Relaxed structures from a DFT study of these cases:
- a Si vacancy with added 2 H near the interface of SiO2 on the polar faces of 4H-SiC
- a Si vacancy near the interface of SiO2 on the polar faces of 4H-SiC

They can include metastable forms and reference structures, such as a clean host or a free molecule. Learned potentials proposed many of the starting structures, and made any amorphous part.

A periodic cell (C91H10O63Si119, charge -1, net moment 1 μB), relaxed in r2SCAN:
283
Lattice="11.0972 0 0 -0.4268 11.089 0 -0.8096 0.6209 25.9901" pbc="T T T"
C 4.06 4.635 0.494
C 4.93 1.634 0.635
C 3.17 7.624 0.617
C 10.849 0.11 0.75
C 7.96 1.04 0.723
C 1.884 2.381 0.745
C 0.971 5.3 0.716
C 6.158 6.862 0.688
C 8.275 9.026 0.689
C 2.316 10.559 0.745
C 10.013 3.051 0.771
C 7.032 3.889 0.764
C 9.182 6.065 0.803
C 0.182 8.287 0.789
C 5.302 9.815 0.769
Si 3.624 2.897 1.226
Si 2.753 5.852 1.164
Si 6.596 2.174 1.338
Si 5.738 5.129 1.287
Si 7.853 7.32 1.344
Si 4.877 8.085 1.325
Si 1.894 8.817 1.335
Si 7.032 10.32 1.262
Si 1.458 0.661 1.369
Si 0.605 3.578 1.375
Si 8.737 4.316 1.382
Si -0.226 6.584 1.426
Si 9.983 9.498 1.367
Si 4.033 11.041 1.352
Si 9.632 1.364 1.484
C 3.619 2.898 3.148
C 2.75 5.842 3.114
C 1.467 0.668 3.245
C 6.595 2.15 3.221
C 0.617 3.608 3.249
C 5.728 5.11 3.182
C 7.876 7.318 3.222
C 4.878 8.071 3.203
C 1.905 8.804 3.219
C 10 9.52 3.244
C 7.035 10.311 3.178
C 4.034 11.035 3.227
C 9.602 1.388 3.316
C 8.736 4.355 3.251
C -0.221 6.57 3.276
Si 3.183 1.178 3.847
Si 5.309 3.385 3.834
Si 2.34 4.124 3.814
Si 7.438 5.593 3.848
Si 4.449 6.341 3.818
Si 1.496 7.071 3.846
Si 6.592 8.57 3.83
Si 6.171 0.429 3.852
Si 0.21 1.895 3.913
Si 8.298 2.632 3.884
Si 10.445 4.844 3.887
Si 9.583 7.803 3.881
Si 3.607 9.305 3.858
Si 0.618 10.026 3.872
Si 8.728 10.75 3.889
C 6.171 0.417 5.739
C 3.181 1.173 5.743
C 5.312 3.377 5.728
C 2.342 4.123 5.719
C 7.442 5.595 5.734
C 4.455 6.344 5.715
C 1.495 7.073 5.737
C 6.592 8.566 5.722
C 3.609 9.304 5.746
C 0.201 1.898 5.784
C 8.297 2.632 5.762
C 10.443 4.85 5.763
C 9.589 7.807 5.758
C 0.621 10.03 5.761
C 8.728 10.756 5.765
Si 1.481 0.667 6.4
Si 9.579 1.396 6.385
Si 6.585 2.137 6.375
Si 3.611 2.892 6.382
Si 0.64 3.629 6.381
Si 8.727 4.363 6.375
Si 5.727 5.108 6.354
Si 2.765 5.842 6.38
Si -0.213 6.58 6.375
Si 7.868 7.33 6.357
Si 4.886 8.068 6.375
Si 1.909 8.799 6.389
Si 10.013 9.531 6.398
Si 7.02 10.279 6.386
Si 4.034 11.028 6.38
C 8.729 4.362 8.249
C 5.722 5.105 8.223
C -0.208 6.584 8.248
C 7.867 7.337 8.221
C 1.479 0.671 8.286
C 9.578 1.395 8.254
C 6.581 2.128 8.256
C 3.611 2.885 8.277
C 0.643 3.63 8.255
C 2.764 5.836 8.26
C 4.889 8.071 8.265
C 1.91 8.802 8.264
C 10.013 9.536 8.279
C 7.023 10.287 8.266
C 4.032 11.029 8.264
Si 6.986 3.863 8.843
Si 9.162 6.123 8.835
Si 7.875 0.918 8.916
Si 4.879 1.652 8.937
Si 1.908 2.401 8.924
Si 10.038 3.111 8.854
Si 4.032 4.613 8.914
Si 1.063 5.351 8.921
Si 6.164 6.826 8.886
Si 0.209 8.305 8.912
Si 8.294 9.046 8.902
Si 5.313 9.8 8.9
Si 2.335 10.518 8.913
Si -0.663 11.266 8.908
Si 3.187 7.56 8.951
C 10.043 3.095 10.715
C 6.981 3.831 10.695
C 9.171 6.125 10.685
C 6.286 6.699 10.711
C 7.883 0.92 10.829
C 1.902 2.404 10.829
C 4.031 4.602 10.82
C 1.047 5.324 10.829
C 3.082 7.523 10.763
C 0.187 8.307 10.802
C 8.291 9.049 10.8
C 5.333 9.881 10.777
C 2.325 10.522 10.803
C -0.671 11.275 10.8
C 4.873 1.654 10.868
H 5.066 8.856 11.046
Si 8.724 4.36 11.108
Si 1.473 0.669 11.41
Si 5.754 5.094 11.397
Si 2.782 5.876 11.442
Si -0.244 6.564 11.4
Si 7.867 7.31 11.407
Si 1.937 8.773 11.416
Si 10.01 9.542 11.399
Si 7.022 10.279 11.45
Si 9.585 1.428 11.452
Si 6.603 2.155 11.45
Si 3.596 2.905 11.494
Si 0.598 3.62 11.457
Si 4.014 10.999 11.479
H 4.921 8.087 12.574
C 8.733 4.345 12.834
C 1.474 0.676 13.272
C 5.807 5.085 13.293
C -0.281 6.535 13.309
C 7.896 7.28 13.319
C 1.887 8.796 13.312
C 10.014 9.561 13.272
C 9.583 1.456 13.435
C 6.617 2.173 13.387
C 0.563 3.625 13.418
C 2.787 5.859 13.369
C 7.021 10.275 13.354
C 4.015 10.978 13.413
C 3.579 2.92 13.463
C 4.923 8.064 13.673
Si 7.63 5.442 13.812
Si 8.353 2.881 13.886
Si 10.194 4.796 13.857
Si 1.429 7.07 13.905
Si 9.603 7.818 13.861
Si 0.619 10.04 13.887
Si 8.734 10.783 13.939
Si 6.164 0.426 13.972
Si 3.161 1.149 13.963
Si 0.225 1.875 13.998
Si 5.343 3.406 13.965
Si 2.248 4.199 14.04
Si 4.542 6.284 13.98
Si 6.68 8.534 14.05
Si 3.534 9.232 14.109
C 8.718 4.404 15.159
H 1.27 7.132 15.355
O 9.584 7.965 15.499
O 0.658 10.214 15.54
O 6.051 0.436 15.596
O 2.956 1.03 15.601
O 5.504 3.572 15.611
O 4.752 6.092 15.613
O 8.77 10.544 15.581
O 0.428 1.659 15.668
O 2.003 4.466 15.671
O 7.048 8.585 15.676
O 3.244 9.002 15.734
Si 1.532 0.54 16.224
H 8.701 4.441 16.245
Si 8.552 9.035 16.162
Si 5.17 4.843 16.553
H 10.391 1.736 17.076
Si 2.4 5.104 17.111
O 2.449 6.721 17.138
Si 6.209 0.766 17.15
Si 3.047 8.235 17.155
O 7.441 1.797 17.325
O 3.867 4.506 17.456
O 6.267 5.218 17.679
O 8.823 8.988 17.735
O 4.881 1.49 17.757
O 4.526 8.184 17.803
O 1.238 11.482 17.829
O 10.015 1.54 17.948
O 6.056 10.43 17.89
O 2.049 9.051 18.142
O 1.485 4.553 18.334
Si 8.607 2.16 18.382
O 8.727 3.781 18.532
Si 5.573 9.073 18.636
O 8.952 6.494 18.71
Si 8.405 8.007 18.944
O 6.792 8.084 19.019
Si 1.466 10.318 18.96
Si 4.545 2.213 19.171
O 2.977 2.575 19.322
Si 5.875 5.028 19.276
O 5.463 3.483 19.492
Si 8.7 5.088 19.49
Si 1.868 3.689 19.664
H 4.837 5.947 19.732
O 0.045 10.052 19.674
O 8.163 1.454 19.775
O 4.856 9.533 20
O 7.227 5.237 20.148
O 0.511 2.991 20.215
O 2.501 10.659 20.186
O 4.973 1.139 20.293
O 9.036 8.596 20.301
O 9.8 4.884 20.651
Si 4.056 10.746 20.679
Si 10.078 9.708 20.836
O 2.419 4.652 20.88
Si 8.655 1.179 21.282
Si -0.53 3.613 21.304
O 9.239 10.999 21.336
O 9.499 2.494 21.735
O 1.046 6.708 21.75
O -0.234 9.039 22.087
O 7.333 0.943 22.206
Si 1.643 5.256 22.175
O 4.512 10.659 22.234
O 0.4 4.23 22.504
Si 0.19 7.645 22.758
Si 5.614 11.524 23.068
O 9.96 6.801 23.197
O 2.529 5.521 23.504
O 5.213 1.573 23.828
O 1.141 7.917 24.046
O 8.834 4.46 24.087
O 4.098 3.702 24.211
O 9.768 2.034 24.308
O 5.079 5.991 24.299
O 3.934 8.181 24.259
O 6.674 8.249 24.266
O 2.384 10.115 24.323
O 8.707 10.377 24.322
O 6.161 10.657 24.302
O -0.002 11.237 24.321
O 2.617 1.583 24.355
Si 9.588 5.878 24.465
Si 3.676 5.18 24.603
Si 4.067 2.208 24.746
Si 5.32 7.513 24.813
Si 2.441 8.561 24.763
Si 7.315 9.671 24.83
Si 1.497 11.318 24.896
Si 9.632 11.626 24.88
Si 8.799 3.123 25.037
O 7.446 2.142 25.312
O -0.094 5.668 25.274
O 8.542 6.762 25.343
H 0.992 3.015 25.641
H 6.256 4.499 25.66
H -0.646 8.861 25.684
H 4.46 10.447 25.667

A periodic cell (C91H10O63Si119, charge -1, net moment 1 μB), relaxed in r2SCAN:
283
Lattice="11.0972 0 0 -0.4268 11.089 0 -0.8096 0.6209 25.9901" pbc="T T T"
C 4.058 4.633 0.502
C 4.928 1.631 0.643
C 3.168 7.623 0.624
C 7.957 1.038 0.731
C 0.969 5.298 0.723
C 6.155 6.86 0.696
C 8.272 9.024 0.696
C 10.847 0.108 0.757
C 1.882 2.38 0.753
C 10.01 3.049 0.778
C 7.03 3.887 0.772
C 9.18 6.064 0.81
C 0.18 8.286 0.796
C 5.3 9.813 0.777
C 2.314 10.557 0.753
Si 3.622 2.895 1.232
Si 2.751 5.85 1.17
Si 6.593 2.172 1.345
Si 5.735 5.127 1.293
Si 7.851 7.318 1.35
Si 4.875 8.082 1.331
Si 1.892 8.816 1.341
Si 7.03 10.318 1.268
Si 1.456 0.659 1.375
Si 0.602 3.576 1.38
Si 8.734 4.314 1.388
Si -0.228 6.582 1.431
Si 9.98 9.496 1.373
Si 4.03 11.039 1.359
Si 9.63 1.362 1.49
C 2.749 5.84 3.121
C 6.592 2.148 3.229
C 3.617 2.896 3.156
C 5.726 5.108 3.191
C 7.873 7.316 3.229
C 4.876 8.069 3.212
C 1.902 8.803 3.226
C 7.032 10.309 3.186
C 4.032 11.033 3.236
C 1.465 0.666 3.252
C 9.599 1.385 3.323
C 0.616 3.606 3.256
C 8.734 4.352 3.257
C -0.224 6.569 3.282
C 9.997 9.518 3.251
Si 5.307 3.382 3.842
Si 2.338 4.122 3.82
Si 4.447 6.339 3.825
Si 6.589 8.567 3.838
Si 6.168 0.426 3.86
Si 3.181 1.176 3.855
Si 0.207 1.893 3.919
Si 8.296 2.629 3.89
Si 10.443 4.841 3.891
Si 7.437 5.591 3.854
Si 1.494 7.069 3.85
Si 9.581 7.802 3.886
Si 3.605 9.303 3.866
Si 0.616 10.025 3.877
Si 8.725 10.748 3.896
C 6.168 0.413 5.749
C 5.311 3.375 5.738
C 2.341 4.122 5.727
C 7.442 5.592 5.741
C 4.454 6.34 5.727
C 1.492 7.071 5.741
C 6.589 8.562 5.734
C 3.18 1.172 5.753
C 0.198 1.896 5.791
C 8.295 2.629 5.768
C 10.441 4.847 5.767
C 9.587 7.806 5.763
C 3.606 9.3 5.757
C 0.618 10.03 5.767
C 8.724 10.754 5.771
Si 1.479 0.668 6.407
Si 9.577 1.393 6.392
Si 6.584 2.133 6.385
Si 3.611 2.891 6.391
Si 0.638 3.627 6.386
Si 8.726 4.359 6.379
Si 5.729 5.105 6.363
Si 2.76 5.84 6.383
Si -0.216 6.577 6.376
Si 7.869 7.325 6.364
Si 4.884 8.064 6.384
Si 1.902 8.799 6.389
Si 10.008 9.531 6.403
Si 7.017 10.275 6.396
Si 4.032 11.025 6.39
C 5.729 5.105 8.236
C -0.21 6.582 8.247
C 7.871 7.331 8.229
C 1.478 0.671 8.293
C 9.575 1.391 8.26
C 6.58 2.121 8.264
C 3.613 2.887 8.286
C 0.643 3.627 8.259
C 8.731 4.356 8.251
C 2.757 5.838 8.27
C 4.887 8.059 8.287
C 1.898 8.801 8.267
C 10.007 9.537 8.283
C 7.019 10.278 8.276
C 4.026 11.023 8.275
Si 9.166 6.114 8.839
Si 7.874 0.911 8.93
Si 1.91 2.403 8.934
Si 10.039 3.106 8.861
Si 6.992 3.853 8.85
Si 4.036 4.613 8.927
Si 1.055 5.346 8.92
Si 6.179 6.821 8.889
Si 3.172 7.567 8.914
Si 0.194 8.304 8.91
Si 8.292 9.043 8.915
Si 5.31 9.794 8.921
Si 2.33 10.521 8.925
Si -0.665 11.267 8.918
Si 4.879 1.649 8.951
C 10.054 3.096 10.72
C 6.989 3.835 10.698
C 9.183 6.114 10.684
C 6.266 6.751 10.75
C 7.89 0.921 10.839
C 1.907 2.414 10.837
C 4.043 4.62 10.832
C 1.054 5.337 10.825
C 3.071 7.553 10.781
C 0.17 8.303 10.797
C 8.29 9.041 10.809
C 5.353 9.991 10.765
C 2.318 10.525 10.812
C -0.668 11.278 10.807
C 4.871 1.661 10.876
Si 8.735 4.354 11.118
H 5.593 7.481 11.199
H 4.007 7.905 11.216
Si 1.471 0.679 11.426
Si 5.782 5.083 11.419
Si -0.249 6.561 11.411
Si 7.909 7.29 11.421
Si 1.865 8.806 11.441
Si 10.002 9.547 11.412
Si 9.591 1.43 11.468
Si 6.608 2.155 11.463
Si 3.6 2.914 11.514
Si 0.604 3.626 11.469
Si 2.761 5.848 11.475
Si 7.026 10.269 11.487
Si 4.004 10.996 11.519
C 8.741 4.347 12.842
C 1.477 0.686 13.283
C 5.817 5.093 13.301
C -0.279 6.54 13.311
C 7.904 7.281 13.321
C 1.881 8.804 13.315
C 10.016 9.568 13.277
C 9.591 1.462 13.443
C 6.622 2.181 13.391
C 0.571 3.635 13.423
C 2.79 5.872 13.37
C 7.028 10.289 13.37
C 4.014 10.993 13.427
C 3.583 2.931 13.473
C 4.928 8.086 13.668
Si 7.637 5.451 13.819
Si 8.356 2.885 13.894
Si 10.199 4.802 13.866
Si 1.431 7.08 13.911
Si 9.601 7.823 13.869
Si 0.621 10.047 13.903
Si 6.166 0.431 13.979
Si 3.167 1.156 13.98
Si 0.229 1.885 14.01
Si 5.351 3.419 13.975
Si 4.568 6.356 13.965
Si 6.626 8.53 14.031
Si 8.733 10.788 13.952
Si 2.257 4.214 14.052
Si 3.582 9.203 14.087
C 8.725 4.409 15.165
H 1.269 7.133 15.359
O 9.604 7.973 15.504
O 6.052 0.461 15.601
O 2.952 1.049 15.615
O 5.514 3.559 15.62
O 4.73 6.06 15.601
O 0.644 10.232 15.55
O 8.785 10.554 15.59
O 0.429 1.676 15.678
O 2 4.478 15.677
O 7.068 8.587 15.66
O 3.186 9.03 15.721
Si 1.53 0.552 16.236
Si 8.555 9.037 16.158
H 8.708 4.447 16.251
Si 5.165 4.837 16.55
H 10.388 1.743 17.083
Si 2.407 5.118 17.116
O 2.454 6.732 17.141
Si 3.04 8.256 17.136
Si 6.21 0.782 17.156
O 7.441 1.815 17.333
O 3.865 4.498 17.461
O 6.263 5.214 17.678
O 8.829 8.993 17.733
O 4.881 1.5 17.769
O 4.525 8.211 17.776
O 1.236 11.489 17.84
O 6.066 10.448 17.894
O 10.015 1.55 17.957
O 2.047 9.054 18.151
O 1.488 4.567 18.34
Si 8.607 2.171 18.39
O 8.73 3.791 18.545
Si 5.571 9.085 18.62
O 8.951 6.503 18.718
Si 8.401 8.017 18.94
O 6.787 8.092 19.009
Si 1.464 10.32 18.965
Si 4.541 2.222 19.181
O 2.971 2.58 19.331
Si 5.868 5.036 19.274
O 5.455 3.493 19.508
Si 8.693 5.1 19.498
Si 1.865 3.699 19.666
H 4.83 5.96 19.724
O 0.042 10.058 19.682
O 8.163 1.463 19.783
O 4.853 9.54 19.988
O 7.218 5.249 20.15
O 0.504 3.007 20.217
O 2.497 10.662 20.195
O 4.967 1.148 20.305
O 9.025 8.608 20.302
O 9.787 4.896 20.668
Si 4.055 10.749 20.676
Si 10.071 9.713 20.838
O 2.418 4.656 20.889
Si 8.655 1.185 21.288
Si -0.536 3.623 21.308
O 9.238 11.005 21.347
O 9.498 2.5 21.745
O 1.046 6.713 21.76
O -0.244 9.04 22.093
O 7.334 0.948 22.216
Si 1.64 5.259 22.181
O 4.517 10.653 22.232
O 0.395 4.237 22.512
Si 0.185 7.649 22.762
Si 5.612 11.522 23.067
O 9.958 6.803 23.205
O 2.525 5.521 23.513
O 5.208 1.566 23.834
O 8.83 4.46 24.096
O 1.134 7.922 24.054
O 4.098 3.7 24.22
O 9.765 2.032 24.317
O 5.077 5.988 24.309
O 3.931 8.179 24.267
O 6.671 8.247 24.275
O 2.386 10.116 24.332
O 8.705 10.374 24.331
O 6.159 10.656 24.307
O -0.004 11.234 24.33
O 2.612 1.585 24.365
Si 9.587 5.878 24.47
Si 3.674 5.178 24.608
Si 4.066 2.205 24.751
Si 5.317 7.512 24.82
Si 2.437 8.561 24.768
Si 7.312 9.671 24.835
Si 1.495 11.317 24.902
Si 9.63 11.624 24.885
Si 8.796 3.122 25.043
O 7.442 2.141 25.32
O -0.096 5.665 25.282
O 8.542 6.761 25.35
H 0.991 3.013 25.648
H 6.252 4.496 25.668
H -0.648 8.86 25.691
H 4.458 10.445 25.675

A periodic cell (C91H10O63Si119), relaxed in r2SCAN:
283
Lattice="11.0972 0 0 -0.4268 11.089 0 -0.8096 0.6209 25.9901" pbc="T T T"
C 4.059 4.635 0.494
C 4.93 1.633 0.635
C 3.169 7.625 0.618
C 7.958 1.041 0.724
C 1.883 2.382 0.746
C 0.97 5.301 0.715
C 6.156 6.863 0.689
C 8.274 9.026 0.691
C 2.315 10.56 0.746
C 10.848 0.111 0.751
C 10.01 3.051 0.772
C 7.03 3.89 0.766
C 9.181 6.066 0.803
C 0.182 8.288 0.791
C 5.301 9.815 0.772
Si 3.624 2.898 1.22
Si 2.752 5.853 1.158
Si 6.593 2.175 1.335
Si 5.736 5.13 1.283
Si 7.852 7.321 1.341
Si 4.876 8.085 1.321
Si 1.894 8.818 1.331
Si 7.031 10.321 1.257
Si 4.031 11.042 1.35
Si 1.457 0.661 1.365
Si 0.603 3.579 1.369
Si 8.735 4.317 1.378
Si -0.227 6.585 1.422
Si 9.981 9.499 1.364
Si 9.631 1.365 1.481
C 3.618 2.897 3.149
C 2.749 5.843 3.115
C 1.466 0.669 3.246
C 6.593 2.151 3.223
C 0.616 3.609 3.249
C 5.726 5.111 3.185
C 7.873 7.319 3.224
C 4.877 8.072 3.206
C 1.904 8.805 3.221
C 9.998 9.521 3.245
C 7.032 10.312 3.18
C 4.033 11.035 3.231
C 9.6 1.388 3.317
C 8.733 4.356 3.252
C -0.224 6.571 3.276
Si 6.169 0.429 3.849
Si 3.182 1.178 3.844
Si 5.307 3.386 3.829
Si 2.338 4.124 3.807
Si 7.436 5.594 3.843
Si 4.446 6.342 3.813
Si 1.494 7.072 3.839
Si 6.589 8.571 3.826
Si 0.208 1.895 3.908
Si 8.296 2.632 3.879
Si 10.443 4.844 3.88
Si 9.581 7.805 3.876
Si 3.606 9.305 3.856
Si 0.616 10.027 3.867
Si 8.725 10.751 3.885
C 6.169 0.418 5.743
C 3.181 1.173 5.747
C 5.31 3.379 5.732
C 2.34 4.122 5.719
C 7.44 5.597 5.737
C 4.451 6.344 5.72
C 1.491 7.073 5.736
C 6.588 8.567 5.729
C 0.199 1.897 5.783
C 8.295 2.633 5.762
C 10.441 4.85 5.761
C 9.585 7.809 5.759
C 3.607 9.303 5.755
C 0.619 10.032 5.761
C 8.725 10.757 5.766
Si 5.726 5.109 6.346
Si 7.865 7.331 6.35
Si 1.48 0.669 6.395
Si 9.579 1.397 6.379
Si 6.584 2.138 6.371
Si 3.61 2.892 6.377
Si 0.637 3.628 6.372
Si 8.726 4.363 6.366
Si 2.757 5.839 6.368
Si -0.218 6.579 6.364
Si 4.885 8.066 6.371
Si 1.902 8.8 6.377
Si 10.01 9.534 6.391
Si 7.018 10.282 6.385
Si 4.035 11.029 6.38
C 8.728 4.363 8.247
C 5.721 5.107 8.23
C -0.214 6.585 8.243
C 7.868 7.342 8.226
C 1.48 0.671 8.286
C 9.578 1.397 8.253
C 6.581 2.13 8.257
C 3.611 2.888 8.279
C 0.641 3.628 8.252
C 2.752 5.835 8.26
C 4.883 8.068 8.289
C 1.901 8.801 8.261
C 10.009 9.54 8.278
C 7.02 10.288 8.272
C 4.033 11.027 8.272
Si 6.989 3.862 8.835
Si 9.159 6.121 8.826
Si 7.878 0.923 8.915
Si 4.88 1.655 8.938
Si 1.908 2.402 8.922
Si 10.037 3.111 8.851
Si 4.028 4.611 8.913
Si 1.048 5.344 8.907
Si 6.175 6.822 8.873
Si 3.167 7.559 8.9
Si 0.195 8.306 8.9
Si 8.295 9.054 8.904
Si 5.316 9.805 8.915
Si 2.334 10.523 8.912
Si -0.663 11.271 8.907
C 10.048 3.103 10.715
C 6.984 3.845 10.689
C 9.165 6.127 10.677
C 6.336 6.67 10.736
C 7.894 0.942 10.829
C 1.905 2.412 10.83
C 4.028 4.612 10.825
C 1.034 5.33 10.819
C 3.074 7.523 10.769
C 0.183 8.305 10.792
C 8.294 9.061 10.805
C 5.351 9.899 10.789
C 2.33 10.524 10.803
C -0.666 11.282 10.8
C 4.875 1.661 10.87
Si 8.728 4.364 11.113
H 4.056 7.75 11.175
H 5.191 8.903 11.195
Si 1.476 0.677 11.416
Si 5.747 5.077 11.44
Si -0.251 6.572 11.412
Si 7.895 7.334 11.449
Si 1.885 8.805 11.428
Si 10.014 9.553 11.407
Si 9.593 1.438 11.461
Si 6.601 2.159 11.464
Si 3.597 2.903 11.508
Si 0.598 3.621 11.464
Si 2.739 5.831 11.464
Si 7.035 10.308 11.464
Si 4.019 11.009 11.493
C 8.741 4.346 12.838
C 1.483 0.68 13.273
C 5.821 5.072 13.306
C -0.274 6.538 13.311
C 7.918 7.277 13.331
C 1.889 8.797 13.302
C 10.025 9.564 13.274
C 9.593 1.459 13.438
C 6.625 2.173 13.39
C 0.57 3.628 13.417
C 2.79 5.86 13.364
C 7.032 10.283 13.355
C 4.023 10.983 13.411
C 3.586 2.921 13.47
C 4.95 8.051 13.707
Si 7.642 5.441 13.825
Si 8.361 2.88 13.892
Si 10.203 4.795 13.863
Si 1.437 7.074 13.909
Si 9.619 7.823 13.878
Si 0.628 10.047 13.897
Si 8.743 10.786 13.949
Si 6.173 0.424 13.982
Si 3.169 1.147 13.974
Si 0.234 1.877 14.007
Si 5.352 3.398 13.985
Si 4.561 6.298 13.969
Si 6.677 8.532 14.039
Si 2.253 4.2 14.054
Si 3.566 9.217 14.067
C 8.729 4.404 15.161
H 1.277 7.138 15.357
O 9.609 7.973 15.509
O 0.668 10.219 15.543
O 6.053 0.445 15.598
O 2.963 1.032 15.606
O 5.517 3.557 15.622
O 4.741 6.059 15.6
O 8.789 10.55 15.585
O 0.44 1.666 15.668
O 1.997 4.474 15.672
O 7.073 8.589 15.662
O 3.247 8.984 15.693
Si 1.54 0.545 16.236
H 8.712 4.44 16.248
Si 8.566 9.04 16.171
Si 5.17 4.831 16.561
H 10.403 1.754 17.097
Si 2.402 5.107 17.119
O 2.459 6.724 17.127
Si 3.061 8.238 17.135
Si 6.218 0.771 17.158
O 7.454 1.8 17.318
O 3.863 4.493 17.452
O 6.266 5.216 17.68
O 8.833 8.991 17.74
O 4.89 1.493 17.762
O 4.542 8.193 17.773
O 1.239 11.488 17.836
O 6.072 10.432 17.886
O 10.02 1.536 17.959
O 2.065 9.067 18.111
O 1.486 4.556 18.338
Si 8.612 2.163 18.388
O 8.734 3.784 18.525
Si 5.581 9.073 18.626
O 8.959 6.494 18.706
Si 8.411 8.005 18.948
O 6.797 8.081 19.009
Si 1.472 10.312 18.959
Si 4.547 2.213 19.178
O 2.978 2.575 19.319
Si 5.88 5.029 19.284
O 5.463 3.485 19.497
Si 8.707 5.089 19.489
Si 1.87 3.688 19.668
H 4.842 5.952 19.732
O 0.05 10.033 19.664
O 8.158 1.459 19.776
O 4.855 9.528 19.985
O 7.234 5.237 20.147
O 0.513 2.988 20.215
O 2.503 10.648 20.185
O 4.972 1.135 20.296
O 9.036 8.593 20.305
O 9.806 4.883 20.65
Si 4.059 10.738 20.676
Si 10.082 9.705 20.833
O 2.422 4.651 20.882
Si 8.658 1.178 21.281
Si -0.527 3.611 21.305
O 9.247 11.001 21.325
O 9.499 2.493 21.736
O 1.048 6.708 21.752
O -0.23 9.042 22.087
O 7.339 0.935 22.208
Si 1.643 5.255 22.176
O 4.522 10.644 22.229
O 0.401 4.229 22.506
Si 0.191 7.646 22.756
Si 5.616 11.518 23.064
O 9.96 6.804 23.197
O 2.529 5.519 23.506
O 5.208 1.565 23.822
O 1.139 7.918 24.049
O 8.829 4.464 24.09
O 4.107 3.702 24.215
O 9.764 2.034 24.31
O 5.081 5.991 24.303
O 3.934 8.182 24.261
O 6.676 8.248 24.268
O 2.387 10.118 24.325
O 8.708 10.376 24.324
O 6.16 10.658 24.308
O -0.003 11.238 24.323
O 2.614 1.588 24.359
Si 9.587 5.88 24.462
Si 3.678 5.179 24.599
Si 4.069 2.206 24.741
Si 5.32 7.514 24.811
Si 2.44 8.563 24.759
Si 7.315 9.671 24.828
Si 1.496 11.32 24.893
Si 9.63 11.627 24.876
Si 8.794 3.125 25.034
O 7.441 2.144 25.314
O -0.096 5.665 25.276
O 8.545 6.766 25.345
H 0.992 3.015 25.64
H 6.252 4.499 25.662
H -0.646 8.862 25.685
H 4.459 10.447 25.669
